Relaxed structures: F-43m CdTe(110) on Fm-3m CaF2(110)

2 cells of CdTe(110) on 3 of CaF2(110), with [001] along [1-1-2]; the film is strained by +1.8% and +1.8% in the plane and −1.5% along its normal. The learned potential PET-MAD placed the film on the substrate, for up to three pairs of terminations. DFT then relaxed up to 6 Å on each side of the interface, with the rest of the substrate held and the rest of the film rigid, and the same atoms of each slab alone.

The interface (30 Ca, 20 Cd, 60 F and 20 Te atoms), relaxed in r2SCAN+rVV10:
130
Lattice="3.8374 5.4269 0 -7.6747 5.4269 0 0 0 53.76" pbc="T T F"
F 0.003 1.426 6.555
F -3.834 4 6.563
F 0.003 4 6.563
F -3.835 6.853 6.555
F 0.003 6.853 6.555
F -3.834 9.427 6.563
Ca -1.916 2.713 6.743
Ca -5.753 8.14 6.743
Ca -1.916 8.14 6.743
Ca -7.673 5.427 8.414
Ca -3.836 5.427 8.414
Ca 0.001 5.427 8.414
F -5.754 4.078 8.519
F -1.916 4.078 8.519
F 1.921 4.078 8.519
F -5.754 6.775 8.518
F -1.917 6.775 8.518
F 1.921 6.775 8.518
F 0.001 1.355 10.401
Ca -1.918 2.713 10.437
Ca 1.919 2.713 10.437
F -3.836 4.071 10.402
F 0.001 4.071 10.402
F -3.836 6.782 10.401
F 0.001 6.782 10.401
Ca -1.918 8.14 10.437
F -3.836 9.498 10.402
Ca 0 0 12.331
F -1.919 1.357 12.331
F -5.756 4.07 12.331
F -1.919 4.07 12.331
F 1.919 4.07 12.331
Ca -3.837 5.427 12.331
Ca 0 5.427 12.331
F -5.756 6.784 12.331
F -1.919 6.784 12.331
F 0 1.357 14.25
Ca -1.919 2.713 14.25
Ca 1.919 2.713 14.25
F -3.837 4.07 14.25
F 0 4.07 14.25
F -3.837 6.784 14.25
F 0 6.784 14.25
Ca -1.919 8.14 14.25
F -3.837 9.497 14.25
Ca 0 0 16.168
F -1.919 1.357 16.168
F -5.756 4.07 16.168
F -1.919 4.07 16.168
F 1.919 4.07 16.168
Ca -3.837 5.427 16.168
Ca 0 5.427 16.168
F -5.756 6.784 16.168
F -1.919 6.784 16.168
F 0 1.357 18.087
Ca -1.919 2.713 18.087
Ca 1.919 2.713 18.087
F -3.837 4.07 18.087
F 0 4.07 18.087
F -3.837 6.784 18.087
F 0 6.784 18.087
Ca -1.919 8.14 18.087
F -3.837 9.497 18.087
F -1.869 1.354 20.011
F -5.714 4.072 20.009
F -1.922 4.062 19.985
F 1.873 4.086 20.006
Ca -7.655 5.425 19.986
Ca -3.837 5.424 20.026
Ca -0.028 5.433 19.986
F -5.764 6.793 19.965
F -1.963 6.79 20.027
F 0.06 6.798 21.825
F -3.838 9.468 21.829
Ca 1.881 2.759 21.89
Ca -1.905 8.149 21.948
F 0.1 1.322 21.96
Ca -1.909 2.655 21.962
F -3.713 4.074 21.978
F -0.12 4.067 21.952
F -4.041 6.77 21.986
F -1.895 6.545 23.473
F 1.934 4.069 23.668
F -5.759 4.168 23.688
Ca 0.041 5.448 23.741
Ca -3.881 5.447 23.819
F 1.945 6.719 23.762
Ca -3.881 10.771 23.765
F -2.08 4.184 24.48
F -5.952 6.649 24.473
Te -2.965 7.347 26.427
Te 0.818 4.602 26.682
Cd -5.734 7.48 26.659
Cd -1.955 4.722 26.815
Te -6.906 5.898 28.727
Te -3.163 3.173 28.806
Cd -2.194 8.615 28.812
Cd 1.774 5.99 28.91
Cd -2.135 4.544 31.081
Te 0.718 4.512 31.081
Te -3.119 7.225 31.081
Cd -5.973 7.257 31.081
Te -3.119 3.155 33.353
Te -6.957 5.868 33.353
Cd 1.702 5.901 33.353
Cd -2.135 8.614 33.353
Cd -2.135 4.544 35.625
Te 0.718 4.512 35.625
Te -3.119 7.225 35.625
Cd -5.973 7.257 35.625
Te -3.119 3.155 37.897
Te -6.957 5.868 37.897
Cd 1.702 5.901 37.897
Cd -2.135 8.614 37.897
Cd -2.135 4.544 40.169
Te 0.718 4.512 40.169
Te -3.119 7.225 40.169
Cd -5.973 7.257 40.169
Te -3.119 3.155 42.441
Te -6.957 5.868 42.441
Cd 1.702 5.901 42.441
Cd -2.135 8.614 42.441
Te 0.701 4.479 44.684
Te -3.137 7.192 44.684
Cd -2.155 4.508 44.779
Cd -5.993 7.221 44.779
Cd 1.985 6.286 46.37
Cd -1.852 8.999 46.37
Te -3.03 3.266 47.144
Te -6.867 5.979 47.144

The strained slab of F-43m CdTe(110) alone (20 Cd and 20 Te atoms), relaxed in r2SCAN+rVV10:
40
Lattice="3.8374 5.4269 0 -7.6747 5.4269 0 0 0 34.56" pbc="T T F"
Te 0.77 4.675 6.898
Te -3.068 7.388 6.899
Cd -1.889 4.982 7.672
Cd -5.727 7.694 7.672
Cd 1.643 5.917 9.261
Cd -2.192 8.631 9.262
Te -3.174 3.173 9.357
Te -7.013 5.886 9.357
Cd -2.173 4.596 11.599
Te 0.68 4.564 11.598
Cd -6.01 7.309 11.599
Te -3.157 7.277 11.598
Te -3.157 3.207 13.87
Te -6.994 5.92 13.87
Cd 1.664 5.953 13.871
Cd -2.173 8.666 13.871
Cd -2.173 4.596 16.143
Te 0.68 4.564 16.142
Cd -6.01 7.309 16.143
Te -3.157 7.277 16.142
Te -3.157 3.207 18.414
Te -6.994 5.92 18.414
Cd 1.664 5.953 18.415
Cd -2.173 8.666 18.415
Cd -2.173 4.596 20.687
Te 0.68 4.564 20.686
Cd -6.01 7.309 20.687
Te -3.157 7.277 20.686
Te -3.157 3.207 22.958
Te -6.994 5.92 22.958
Cd 1.664 5.953 22.959
Cd -2.173 8.666 22.959
Te 0.663 4.531 25.202
Te -3.174 7.244 25.202
Cd -2.193 4.559 25.297
Cd -6.03 7.273 25.297
Cd 1.948 6.338 26.888
Cd -1.89 9.051 26.888
Te -3.068 3.318 27.662
Te -6.905 6.031 27.662
